Relaxed structures: Fm-3m CoO(100) on C2/m Ga2O3(100)

1 cell of CoO(100) on 1 of Ga2O3(100), with [011] along [010]; the film is strained by +1.9% and −2.5% in the plane and +0.4% along its normal. The learned potential PET-MAD placed the film on the substrate, for up to three pairs of terminations. DFT then relaxed up to 6 Å on each side of the interface, with the rest of the substrate held and the rest of the film rigid, and the same atoms of each slab alone.

The interface (22 Co, 16 Ga and 46 O atoms), relaxed in r2SCAN+rVV10:
84
Lattice="3.0397 0 0 0 5.807 0 0 0 60.48" pbc="T T F"
O 1.518 1.219 7.785
O 1.52 4.522 7.803
Ga 3.038 5.777 8.062
Ga 1.519 2.866 8.663
O 3.039 2.854 9.725
O 0 5.8 9.953
Ga 1.52 5.769 10.967
Ga 3.038 2.958 11.673
O 1.518 4.153 11.808
O 1.519 1.573 11.878
O 0 2.749 13.697
O 0 0.141 13.785
Ga 1.52 1.353 13.865
Ga 0 4.341 14.672
O 1.52 4.299 15.711
O 1.52 1.485 15.795
Ga 0 1.442 16.834
Ga 1.52 4.431 17.642
O 0 5.643 17.721
O 0 3.035 17.809
O 1.52 4.206 19.638
O 1.52 1.599 19.726
Ga 0 2.811 19.806
Ga 1.52 5.799 20.614
O 0 2.943 21.736
O 0 5.756 21.653
Ga 1.52 2.9 22.775
Ga 0 0.081 23.583
O 1.52 1.293 23.663
O 1.52 4.492 23.751
O 0 3.05 25.649
O 0 5.664 25.574
Ga 1.52 4.256 25.727
Ga 0.001 1.449 26.545
O 1.521 1.432 27.578
O 1.521 4.378 27.645
Ga 0.001 4.358 28.665
Ga 1.521 1.45 29.52
O 0.001 0.141 29.608
O 0.001 2.763 29.599
O 1.521 1.453 31.518
Co 0.001 2.965 31.687
Co 0.001 5.754 31.685
O 1.521 4.357 31.794
O 0.002 0.028 33.797
Co 1.522 1.449 33.796
O 0.002 2.87 33.802
Co 1.522 4.353 33.814
Co 0.002 0.003 35.904
O 1.522 1.449 35.914
Co 0.002 2.898 35.907
O 1.522 4.353 35.9
Co 1.523 1.449 38.015
O 0.003 2.9 38.015
Co 1.523 4.352 38.015
O 0.003 5.804 38.015
Co 0.003 0 40.13
O 1.523 1.452 40.13
Co 0.003 2.904 40.13
O 1.523 4.356 40.13
O 0.003 0.004 42.245
Co 1.523 1.456 42.245
O 0.003 2.908 42.245
Co 1.523 4.359 42.245
Co 0.003 0.008 44.36
O 1.523 1.46 44.36
Co 0.003 2.911 44.36
O 1.523 4.363 44.36
O 0.003 0.012 46.474
Co 1.523 1.463 46.474
O 0.003 2.915 46.474
Co 1.523 4.367 46.474
Co 0.002 0.011 48.568
O 1.522 1.464 48.551
Co 0.002 2.915 48.569
O 1.522 4.366 48.552
O 0.001 0.011 50.638
O 0.001 2.915 50.639
Co 1.52 1.463 50.658
Co 1.52 4.367 50.658
Co 0 0.011 52.739
Co 0 2.915 52.74
O 1.52 1.463 52.757
O 1.52 4.366 52.756

The strained slab of Fm-3m CoO(100) alone (22 Co and 22 O atoms), relaxed in r2SCAN+rVV10:
44
Lattice="3.0397 0 0 0 5.807 0 0 0 34.56" pbc="T T F"
O 1.522 1.445 6.74
O 1.522 4.348 6.74
Co 0.003 2.877 6.761
Co 0.003 5.781 6.761
Co 1.522 1.456 8.838
Co 1.522 4.36 8.838
O 0.002 0.008 8.857
O 0.002 2.911 8.857
Co 0.003 0.002 10.95
Co 0.003 2.905 10.95
O 1.522 1.453 10.952
O 1.522 4.356 10.952
O 0.004 0 13.05
Co 1.524 1.451 13.05
O 0.004 2.903 13.05
Co 1.524 4.355 13.05
Co 0.004 0.003 15.165
O 1.524 1.455 15.165
Co 0.004 2.907 15.165
O 1.524 4.359 15.165
O 0.004 0.007 17.28
Co 1.524 1.459 17.28
O 0.004 2.91 17.28
Co 1.524 4.362 17.28
Co 0.004 0.011 19.395
O 1.524 1.462 19.395
Co 0.004 2.914 19.395
O 1.524 4.366 19.395
O 0.004 0.014 21.509
Co 1.524 1.466 21.509
O 0.004 2.918 21.509
Co 1.524 4.37 21.509
Co 0.003 0.014 23.603
O 1.523 1.466 23.587
Co 0.003 2.918 23.604
O 1.523 4.369 23.587
O 0.002 0.014 25.674
Co 1.522 1.466 25.693
O 0.003 2.918 25.674
Co 1.522 4.37 25.693
Co 0.002 0.014 27.774
O 1.522 1.466 27.792
Co 0.001 2.918 27.775
O 1.522 4.369 27.791
